Relaxed structures from a DFT study of these cases:
- an N vacancy with added S near the interface of Si3N4 on Si(001)
- an N vacancy near the interface of Si3N4 on Si(001)

They can include metastable forms and reference structures, such as a clean host or a free molecule. Learned potentials proposed many of the starting structures, and made any amorphous part.

A periodic cell (H18N71Si163, charge +1), relaxed in r2SCAN:
252
Lattice="11.5491 0 0 0 11.5491 0 0.5542 0.4135 28.1478" pbc="T T T"
N 6.844 3.524 0.021
N 11.385 5.02 0.077
Si 6.557 8.946 0.052
N 6.548 10.635 0.117
H 0.096 5.981 0.263
N 4.027 3.93 0.463
N 4.155 0.217 0.571
Si 9.707 0.444 0.806
Si 9.916 4.548 0.982
Si 9.706 8.449 0.982
Si 2.469 3.46 1.149
Si 5.631 3.796 1.215
Si 2.55 11.518 1.247
Si 2.811 7.729 1.329
Si 5.644 11.415 1.413
Si 5.206 7.832 1.551
Si 9.965 2.362 2.219
Si 2.121 5.668 2.343
Si 9.761 6.38 2.379
Si 5.882 5.806 2.509
Si 9.623 10.196 2.486
Si 5.99 1.919 2.578
Si 2.164 9.638 2.583
Si 2.267 1.807 2.709
Si 5.717 9.68 2.931
Si 8.034 2.166 3.726
Si 0.182 6.061 3.7
Si 0.201 2.152 3.789
Si 7.868 6.05 3.775
Si 0.098 9.889 3.768
Si 3.964 5.776 3.888
Si 7.822 9.851 3.96
Si 4.147 1.937 4.058
Si 3.843 9.74 4.224
Si 0.187 4.115 5.109
Si 7.932 4.083 5.119
Si 0.17 7.932 5.14
Si 0.168 0.231 5.194
Si 7.896 0.277 5.227
Si 7.855 7.889 5.244
Si 4.051 3.935 5.303
Si 3.954 7.705 5.32
Si 4.01 0.129 5.496
Si 9.834 4.07 6.514
Si 9.815 0.192 6.599
Si 2.067 4.042 6.563
Si 6.025 4.043 6.563
Si 5.935 7.847 6.602
Si 2.025 7.856 6.612
Si 9.815 7.869 6.552
Si 2.017 0.213 6.688
Si 6.018 0.198 6.687
Si 9.822 2.164 7.914
Si 9.824 5.96 7.933
Si 9.818 9.782 7.945
Si 2.047 2.165 7.985
Si 5.987 2.16 7.982
Si 2.064 5.943 7.96
Si 5.978 5.943 7.963
Si 2.076 9.779 7.972
Si 5.982 9.768 7.973
Si 4.018 2.171 9.293
Si 7.923 2.169 9.314
Si 11.696 2.167 9.347
Si 11.721 5.948 9.336
Si 4.019 5.973 9.289
Si 7.903 5.964 9.309
Si 4.029 9.791 9.301
Si 7.9 9.758 9.333
Si 11.727 9.762 9.348
Si 4.031 0.202 10.591
Si 7.91 0.203 10.596
Si 11.73 0.193 10.622
Si 4.013 4.085 10.681
Si 7.899 4.086 10.714
Si 11.729 4.078 10.741
Si 7.902 7.84 10.729
Si 11.743 7.837 10.741
Si 4.032 7.869 10.697
Si 5.969 0.242 11.911
Si 2.118 0.227 11.952
Si 5.934 4.104 12.039
Si 9.815 11.693 11.963
Si 2.124 4.101 12.095
Si 9.816 4.095 12.094
Si 9.821 7.813 12.11
Si 2.132 7.859 12.115
Si 5.952 7.854 12.079
Si 5.908 2.142 13.305
Si 9.821 2.079 13.265
Si 2.095 9.883 13.327
Si 6.02 9.888 13.26
Si 2.162 2.124 13.35
Si 9.826 9.79 13.362
Si 5.914 5.946 13.538
Si 9.827 5.948 13.593
Si 2.163 5.96 13.592
Si 7.875 2.03 14.532
Si 4.088 10.032 14.537
Si 11.741 2.057 14.594
Si 7.894 9.765 14.684
Si 11.739 9.834 14.73
Si 4.051 2.221 14.775
Si 7.832 5.869 14.911
Si 11.791 5.973 14.984
Si 4.063 5.984 15.084
Si 7.891 11.74 15.949
Si 4.139 8.266 15.978
Si 4.063 0.281 16.075
Si 7.889 3.762 16.065
Si 11.749 3.834 16.088
Si 7.781 7.884 16.142
Si 11.678 11.781 16.057
Si 0.324 8.031 16.247
Si 4.067 3.889 16.509
H 9.612 9.8 17.186
Si 9.724 0.721 17.334
Si 9.819 3.18 17.267
Si 9.761 8.303 17.282
Si 2.077 0.341 17.352
Si 2.385 8.759 17.417
Si 6.047 11.712 17.383
Si 5.923 8.55 17.472
Si 6.197 3.239 17.634
Si 1.937 3.345 17.602
N 6.075 10.152 18.187
N 2.108 10.346 18.312
N 6.282 1.567 18.45
N 2.796 7.467 18.535
H 6.41 6.702 18.832
H 11.606 7.161 18.846
N 5.673 7.398 18.755
N 9.799 3.993 18.867
H 6.81 10.105 18.906
N 6.667 4.335 18.956
N 1.369 4.362 18.991
N 4.034 5.113 19.426
Si 4.194 6.85 19.407
Si 9.78 11.097 19.447
Si 1.365 7.341 19.501
N 11.061 9.918 19.49
Si 9.789 8.653 19.59
Si 8.234 4.056 19.685
Si 11.319 4.158 19.738
Si 1.181 10.159 19.788
N 8.624 9.945 20.035
Si 6.404 1.686 20.21
Si 5.378 4.307 20.184
Si 2.496 4.889 20.247
N 1.605 8.736 20.525
N 7.826 2.606 20.635
N 10.222 0.661 20.665
N 5.103 2.71 20.704
N 11.895 2.768 20.652
Si 11.81 1.139 20.755
H 9.58 1.453 20.789
N 1.746 6.328 20.77
H 3.974 10.297 20.852
N 9.295 7.72 20.982
H 6.092 8.666 21.019
N 1.414 11.481 20.977
N 8.403 5.037 21.097
N 10.98 5.038 21.235
N 4.145 7.175 21.185
N 5.977 0.546 21.487
Si 2.56 7.726 21.514
H 6.502 5.816 21.603
Si 8.309 9.159 21.584
N 5.781 5.108 21.664
Si 9.612 6.129 21.687
N 6.585 9.184 21.746
N 3.078 4.365 21.803
N 3.962 10.396 21.87
Si 8.258 3.6 22.024
Si 11.218 3.524 22.07
Si 4.883 1.784 22.152
Si 4.279 5.706 22.213
Si 5.688 10.557 22.29
Si 2.66 11.455 22.315
N 3.162 1.558 22.355
N 9.76 2.827 22.428
H 11.581 8.71 22.442
Si 2.509 3.098 22.832
H 11.082 11.184 22.866
N 11.294 7.939 23.034
N 2.39 8.073 23.103
N 0.813 2.995 23.19
N 8.959 9.519 23.2
N 9.294 6.385 23.42
N 7.943 3.795 23.735
N 8.214 0.931 23.847
N 5.429 2.016 23.809
Si 9.81 8.066 23.827
N 10.898 11.455 23.826
Si 9.074 2.412 23.933
N 4.211 5.935 23.914
Si 1.091 7.407 23.925
N 2.107 10.816 23.857
N 6.039 10.807 23.995
N 1.348 5.762 24.075
H 4.444 7.903 24.23
Si 9.212 11.059 24.172
Si 2.663 9.207 24.34
Si 6.578 0.865 24.442
N 3.072 3.514 24.37
H 0.596 5.264 24.55
Si 8.379 5.313 24.494
Si 2.819 5.191 24.744
N 4.301 8.8 24.686
Si 11.977 2.722 24.836
Si 0.797 11.513 24.817
N 7.037 6.297 24.885
Si 5.49 5.63 25.02
N 10.271 2.479 25.078
Si 4.459 2.781 25.07
N 1.39 8.4 25.327
Si 5.554 9.752 25.289
N 1.286 1.469 25.535
N 10.089 8.387 25.547
N 5.227 4.128 25.786
N 8.793 10.821 25.844
N 11.941 4.069 25.886
N 9.11 4.861 26.015
N 6.57 0.998 26.181
N 11.899 10.685 26.182
N 3.916 1.716 26.311
Si 10.303 3.7 26.257
N 6.974 8.83 26.278
Si 11.658 9.009 26.282
Si 6.76 7.068 26.448
Si 8.81 9.212 26.355
N 2.803 5.328 26.479
N 4.735 10.568 26.512
N 5.184 6.508 26.566
Si 5.031 0.62 27
Si 2.301 1.705 26.951
H 4.048 10.018 27.011
Si 7.997 11.928 27.028
Si 4.431 5.053 27.071
Si 1.406 4.563 27.155
H 10.274 3.238 27.64
Si 8.577 5.071 27.687
N 7.791 6.574 27.683
N 9.044 1.312 27.886
N 2.048 3.173 27.935
Si 12.002 11.051 27.858
H 2.988 8.332 28.045
N 11.601 9.213 28.046
N 2.036 11.874 28.005
H 7.734 2.969 28.116
H 8.376 7.303 28.08
N 8.838 8.995 28.063

A periodic cell (H18N71Si163, charge +2, net moment 1 μB), relaxed in r2SCAN:
252
Lattice="11.5491 0 0 0 11.5491 0 0.5542 0.4135 28.1478" pbc="T T T"
N 6.847 3.525 0.023
Si 6.556 8.947 0.043
N 11.392 5.011 0.089
N 6.556 10.636 0.125
H 0.087 5.981 0.251
N 4.026 3.922 0.464
N 4.154 0.213 0.575
Si 9.711 0.434 0.803
Si 9.916 4.542 0.977
Si 9.706 8.446 0.97
Si 2.469 3.451 1.143
Si 5.63 3.793 1.211
Si 2.55 11.518 1.245
Si 2.809 7.727 1.328
Si 5.645 11.413 1.412
Si 5.206 7.832 1.547
Si 9.96 2.355 2.229
Si 2.12 5.666 2.347
Si 9.759 6.377 2.385
Si 5.879 5.805 2.508
Si 9.622 10.181 2.496
Si 5.99 1.918 2.581
Si 2.159 9.632 2.589
Si 2.265 1.807 2.716
Si 5.713 9.672 2.934
Si 8.032 2.163 3.732
Si 0.181 6.054 3.698
Si 0.201 2.149 3.791
Si 7.865 6.048 3.774
Si 0.093 9.888 3.77
Si 3.963 5.772 3.888
Si 7.814 9.855 3.963
Si 4.147 1.936 4.058
Si 3.836 9.745 4.225
Si 0.184 4.115 5.116
Si 7.929 4.083 5.124
Si 0.167 7.928 5.145
Si 0.165 0.23 5.2
Si 7.895 0.278 5.235
Si 7.854 7.886 5.247
Si 4.049 3.932 5.309
Si 3.959 7.699 5.32
Si 4.009 0.127 5.502
Si 9.832 4.068 6.518
Si 9.812 0.193 6.604
Si 2.067 4.042 6.567
Si 6.025 4.042 6.566
Si 2.024 7.863 6.61
Si 5.934 7.85 6.604
Si 9.811 7.871 6.553
Si 2.014 0.216 6.69
Si 6.016 0.199 6.69
Si 9.82 2.164 7.919
Si 9.822 5.96 7.935
Si 9.818 9.784 7.948
Si 2.046 2.165 7.989
Si 5.985 2.159 7.985
Si 2.067 5.945 7.959
Si 5.975 5.941 7.965
Si 2.079 9.782 7.974
Si 5.983 9.769 7.977
Si 4.017 2.173 9.294
Si 7.921 2.171 9.316
Si 11.694 2.169 9.349
Si 4.019 5.978 9.29
Si 7.902 5.967 9.309
Si 11.72 5.954 9.334
Si 4.029 9.792 9.303
Si 7.9 9.759 9.334
Si 11.725 9.764 9.348
Si 4.032 0.203 10.59
Si 7.909 0.202 10.596
Si 11.733 0.195 10.621
Si 4.012 4.086 10.68
Si 7.897 4.086 10.713
Si 11.731 4.081 10.737
Si 7.902 7.841 10.728
Si 11.746 7.84 10.74
Si 4.033 7.871 10.697
Si 5.968 0.243 11.911
Si 2.119 0.228 11.951
Si 5.932 4.108 12.038
Si 9.815 11.695 11.962
Si 2.124 4.105 12.094
Si 9.815 4.099 12.09
Si 9.821 7.814 12.108
Si 2.134 7.86 12.116
Si 5.952 7.854 12.079
Si 2.162 2.126 13.346
Si 5.907 2.143 13.302
Si 9.823 2.082 13.26
Si 2.096 9.885 13.326
Si 6.022 9.888 13.259
Si 9.828 9.791 13.358
Si 5.913 5.948 13.537
Si 9.828 5.95 13.59
Si 2.164 5.962 13.591
Si 7.875 2.033 14.529
Si 4.089 10.033 14.537
Si 11.742 2.059 14.591
Si 7.895 9.767 14.682
Si 11.739 9.835 14.728
Si 4.05 2.224 14.773
Si 7.833 5.87 14.908
Si 11.793 5.974 14.983
Si 4.063 5.985 15.085
Si 7.895 11.743 15.945
Si 4.14 8.267 15.976
Si 4.066 0.284 16.07
Si 7.891 3.764 16.062
Si 11.75 3.836 16.086
Si 7.785 7.885 16.138
Si 11.679 11.783 16.053
Si 0.325 8.033 16.245
Si 4.067 3.89 16.508
H 9.612 9.801 17.178
Si 2.079 0.344 17.349
Si 9.726 0.724 17.334
Si 9.82 3.183 17.266
Si 9.763 8.306 17.281
Si 2.387 8.762 17.417
Si 6.049 11.714 17.382
Si 5.924 8.55 17.47
Si 6.198 3.24 17.634
Si 1.937 3.343 17.601
N 6.076 10.153 18.181
N 2.108 10.349 18.309
N 6.284 1.568 18.448
N 2.797 7.468 18.532
N 5.674 7.397 18.75
H 6.41 6.7 18.828
H 11.608 7.158 18.838
N 9.8 3.993 18.865
H 6.803 10.106 18.91
N 6.667 4.335 18.954
N 1.37 4.359 18.988
N 4.035 5.112 19.423
Si 4.196 6.849 19.404
Si 9.78 11.099 19.449
Si 1.365 7.34 19.498
N 11.061 9.92 19.487
Si 9.789 8.655 19.589
Si 8.235 4.057 19.683
Si 11.319 4.158 19.737
Si 1.181 10.16 19.787
N 8.623 9.946 20.032
Si 6.406 1.686 20.21
Si 5.379 4.306 20.183
Si 2.496 4.887 20.245
N 1.604 8.735 20.522
N 7.826 2.607 20.634
N 10.22 0.66 20.668
N 5.103 2.709 20.701
N 11.895 2.768 20.653
Si 11.808 1.139 20.758
H 9.578 1.452 20.797
N 1.747 6.327 20.767
H 3.973 10.292 20.853
N 9.295 7.721 20.98
H 6.087 8.657 21.028
N 1.413 11.481 20.976
N 8.402 5.038 21.095
N 10.98 5.039 21.234
N 4.146 7.175 21.182
N 5.978 0.545 21.488
Si 2.561 7.726 21.509
H 6.502 5.815 21.601
Si 8.307 9.159 21.581
N 5.781 5.106 21.664
Si 9.611 6.13 21.684
N 6.584 9.183 21.747
N 3.078 4.365 21.803
N 3.961 10.395 21.871
Si 8.257 3.602 22.022
Si 4.882 1.784 22.15
Si 11.217 3.525 22.07
Si 4.279 5.706 22.211
Si 5.687 10.557 22.288
Si 2.659 11.455 22.314
N 3.162 1.558 22.356
N 9.758 2.829 22.429
H 11.581 8.704 22.432
Si 2.507 3.097 22.831
H 11.081 11.186 22.866
N 11.294 7.939 23.032
N 2.39 8.07 23.1
N 0.81 2.994 23.192
N 8.958 9.52 23.199
N 9.291 6.387 23.418
N 7.941 3.797 23.736
N 8.213 0.931 23.848
N 5.428 2.015 23.809
Si 9.809 8.066 23.822
N 10.898 11.456 23.827
Si 9.071 2.413 23.932
N 4.21 5.934 23.914
Si 1.09 7.404 23.921
N 2.107 10.815 23.857
N 6.038 10.808 23.996
N 1.346 5.76 24.075
H 4.444 7.904 24.228
Si 9.211 11.059 24.167
Si 2.662 9.205 24.335
Si 6.577 0.865 24.439
N 3.07 3.512 24.371
H 0.592 5.262 24.545
Si 8.377 5.316 24.489
Si 2.817 5.189 24.742
N 4.299 8.799 24.688
Si 11.973 2.72 24.837
Si 0.797 11.51 24.814
N 7.034 6.299 24.888
Si 5.488 5.629 25.019
N 10.266 2.479 25.081
Si 4.458 2.781 25.067
N 1.39 8.397 25.324
Si 5.551 9.752 25.287
N 1.282 1.466 25.537
N 10.089 8.385 25.545
N 5.228 4.125 25.787
N 8.795 10.821 25.844
N 11.937 4.065 25.891
N 9.108 4.868 26.014
N 6.572 0.996 26.183
N 11.9 10.682 26.181
N 3.917 1.715 26.312
Si 10.298 3.703 26.254
N 6.974 8.83 26.284
Si 11.658 9.004 26.274
Si 6.757 7.067 26.449
Si 8.812 9.211 26.35
N 2.801 5.323 26.48
N 4.742 10.564 26.521
N 5.183 6.505 26.571
Si 2.3 1.702 26.945
Si 5.032 0.619 26.998
H 4.036 10.021 27.001
Si 8 11.925 27.023
Si 4.431 5.049 27.068
Si 1.407 4.559 27.154
H 10.256 3.25 27.644
Si 8.574 5.075 27.682
N 7.784 6.575 27.69
N 9.048 1.305 27.892
N 2.048 3.168 27.936
Si 12.006 11.041 27.855
H 2.981 8.328 28.046
N 11.604 9.206 28.045
N 2.034 11.873 28.009
H 7.729 2.969 28.105
H 8.375 7.304 28.079
N 8.838 8.995 28.062

A periodic cell (H18N71Si163, charge +3), relaxed in r2SCAN:
252
Lattice="11.5491 0 0 0 11.5491 0 0.5542 0.4135 28.1478" pbc="T T T"
N 6.838 3.508 0.041
N 11.39 4.987 0.118
Si 6.542 8.93 0.051
N 6.551 10.621 0.149
H 0.06 5.968 0.248
N 4.014 3.899 0.481
N 4.143 0.193 0.595
Si 9.703 0.407 0.818
Si 9.906 4.519 0.988
Si 9.693 8.426 0.977
Si 2.458 3.426 1.154
Si 5.618 3.774 1.225
Si 2.795 7.71 1.345
Si 2.538 11.502 1.26
Si 5.634 11.395 1.428
Si 5.194 7.815 1.561
Si 9.946 2.332 2.252
Si 2.108 5.648 2.367
Si 9.745 6.358 2.405
Si 5.865 5.787 2.524
Si 9.61 10.151 2.521
Si 5.98 1.9 2.601
Si 2.142 9.611 2.61
Si 2.253 1.79 2.739
Si 5.699 9.649 2.955
Si 0.168 6.032 3.713
Si 0.19 2.131 3.81
Si 8.019 2.145 3.753
Si 7.852 6.03 3.79
Si 0.076 9.87 3.788
Si 3.95 5.752 3.906
Si 7.796 9.841 3.984
Si 4.136 1.92 4.076
Si 3.819 9.732 4.243
Si 0.17 4.097 5.139
Si 7.916 4.065 5.145
Si 0.151 0.212 5.221
Si 0.153 7.909 5.165
Si 7.884 0.262 5.258
Si 4.037 3.913 5.332
Si 3.951 7.678 5.338
Si 7.841 7.867 5.266
Si 3.997 0.108 5.524
Si 9.82 4.051 6.538
Si 9.799 0.178 6.624
Si 2.055 4.026 6.586
Si 6.013 4.025 6.585
Si 5.922 7.836 6.623
Si 2.011 7.853 6.625
Si 9.796 7.857 6.572
Si 1.999 0.202 6.708
Si 6.004 0.182 6.71
Si 9.808 2.146 7.941
Si 2.035 2.148 8.009
Si 5.972 2.141 8.005
Si 2.059 5.931 7.976
Si 5.962 5.923 7.983
Si 9.809 5.944 7.953
Si 2.07 9.77 7.992
Si 5.972 9.753 7.996
Si 9.808 9.77 7.967
Si 4.005 2.159 9.312
Si 7.907 2.155 9.335
Si 11.709 5.944 9.349
Si 4.007 5.966 9.306
Si 7.89 5.953 9.326
Si 4.018 9.776 9.32
Si 11.681 2.155 9.367
Si 7.889 9.743 9.351
Si 11.712 9.749 9.365
Si 4.021 0.187 10.605
Si 7.898 0.185 10.613
Si 11.725 0.181 10.637
Si 4 4.072 10.694
Si 7.883 4.069 10.729
Si 7.891 7.827 10.743
Si 4.023 7.856 10.713
Si 11.722 4.067 10.751
Si 11.739 7.828 10.756
Si 5.955 0.228 11.928
Si 2.11 0.214 11.967
Si 9.804 11.681 11.977
Si 2.113 4.093 12.108
Si 5.92 4.095 12.052
Si 9.804 4.088 12.104
Si 2.126 7.845 12.133
Si 5.941 7.839 12.093
Si 9.811 7.801 12.123
Si 5.895 2.129 13.314
Si 9.815 2.069 13.273
Si 2.088 9.87 13.34
Si 6.014 9.87 13.271
Si 2.153 2.114 13.358
Si 9.821 9.777 13.37
Si 2.154 5.948 13.605
Si 5.902 5.934 13.551
Si 9.819 5.936 13.603
Si 7.862 2.021 14.543
Si 11.734 2.047 14.606
Si 4.08 10.018 14.554
Si 7.885 9.753 14.696
Si 11.73 9.821 14.743
Si 4.039 2.212 14.789
Si 7.822 5.856 14.922
Si 11.784 5.96 14.999
Si 4.053 5.969 15.101
Si 4.131 8.249 15.99
Si 7.891 11.729 15.955
Si 4.058 0.271 16.083
Si 7.882 3.751 16.077
Si 11.74 3.823 16.1
Si 7.778 7.871 16.149
Si 11.672 11.769 16.065
Si 11.866 8.019 16.258
Si 4.056 3.877 16.526
H 9.599 9.786 17.19
Si 9.719 0.708 17.347
Si 9.811 3.167 17.281
Si 9.755 8.291 17.297
Si 2.072 0.332 17.367
Si 2.381 8.75 17.435
Si 6.041 11.701 17.397
Si 5.916 8.534 17.485
Si 1.926 3.328 17.618
Si 6.189 3.224 17.651
N 6.072 10.138 18.189
N 2.096 10.336 18.323
N 6.275 1.552 18.461
N 2.788 7.453 18.544
H 11.601 7.141 18.847
N 5.664 7.383 18.763
N 9.79 3.975 18.879
H 6.407 6.696 18.858
H 6.786 10.09 18.93
N 1.359 4.339 19.003
N 6.657 4.318 18.968
N 4.025 5.095 19.437
Si 4.186 6.833 19.42
Si 1.355 7.323 19.511
N 11.05 9.904 19.5
Si 9.769 11.082 19.464
Si 9.777 8.639 19.605
Si 8.225 4.039 19.699
Si 11.308 4.14 19.755
Si 1.169 10.145 19.804
N 8.611 9.93 20.046
Si 6.396 1.669 20.228
Si 5.368 4.29 20.199
Si 2.487 4.869 20.261
N 1.595 8.718 20.535
N 7.817 2.59 20.65
N 10.206 0.647 20.679
N 5.092 2.692 20.716
N 11.886 2.751 20.672
Si 11.794 1.123 20.781
H 9.562 1.438 20.801
N 1.737 6.31 20.78
H 3.958 10.272 20.871
N 9.283 7.705 20.995
N 1.398 11.464 20.994
N 8.391 5.021 21.109
H 6.071 8.633 21.051
N 10.968 5.023 21.249
N 4.137 7.158 21.197
N 5.966 0.528 21.504
Si 2.551 7.708 21.523
H 6.49 5.801 21.617
Si 8.294 9.142 21.596
N 5.771 5.09 21.68
Si 9.6 6.114 21.697
N 3.066 4.348 21.819
N 6.571 9.166 21.763
N 3.949 10.377 21.888
Si 8.245 3.586 22.038
Si 11.205 3.51 22.087
Si 4.87 1.767 22.164
Si 4.268 5.689 22.227
Si 5.674 10.539 22.303
Si 2.647 11.438 22.33
N 3.149 1.541 22.372
N 9.747 2.814 22.447
H 11.57 8.685 22.444
Si 2.495 3.08 22.848
H 11.073 11.157 22.886
N 11.282 7.922 23.045
N 2.379 8.051 23.114
N 0.798 2.978 23.211
N 8.945 9.504 23.215
N 9.278 6.371 23.432
N 5.416 1.997 23.825
N 7.927 3.781 23.752
Si 9.797 8.049 23.834
N 10.886 11.437 23.843
N 8.201 0.915 23.865
Si 9.057 2.398 23.947
N 4.197 5.916 23.931
Si 1.078 7.385 23.933
N 2.095 10.798 23.874
N 6.025 10.79 24.013
N 1.333 5.741 24.092
Si 9.199 11.042 24.181
H 4.429 7.885 24.252
Si 2.649 9.187 24.349
N 3.056 3.493 24.389
Si 6.565 0.847 24.454
Si 8.363 5.302 24.501
H 0.576 5.244 24.558
N 4.285 8.781 24.709
Si 2.805 5.171 24.757
Si 0.785 11.491 24.829
Si 11.959 2.701 24.854
N 7.021 6.284 24.905
Si 5.476 5.61 25.034
N 10.251 2.461 25.101
Si 4.447 2.763 25.082
N 1.377 8.376 25.338
Si 5.537 9.736 25.302
N 1.267 1.448 25.556
N 10.077 8.366 25.56
N 5.217 4.106 25.804
N 11.922 4.045 25.914
N 8.786 10.805 25.861
N 9.095 4.855 26.03
N 6.562 0.977 26.201
N 11.89 10.661 26.198
N 3.905 1.696 26.33
Si 10.281 3.688 26.268
N 6.963 8.813 26.304
Si 11.646 8.983 26.284
Si 8.801 9.193 26.363
N 2.789 5.303 26.498
Si 6.744 7.049 26.466
N 4.736 10.543 26.545
N 5.17 6.486 26.591
Si 5.021 0.601 27.012
Si 2.288 1.682 26.959
H 4.017 10.006 27.011
Si 7.991 11.907 27.036
Si 4.419 5.028 27.082
Si 1.397 4.539 27.17
H 10.224 3.241 27.664
Si 8.56 5.061 27.694
N 7.768 6.559 27.713
N 9.039 1.283 27.916
Si 11.998 11.014 27.869
N 2.036 3.147 27.955
N 2.021 11.855 28.03
H 7.713 2.951 28.114
H 8.364 7.288 28.094
H 2.962 8.308 28.064
N 8.827 8.979 28.077
N 11.595 9.182 28.06
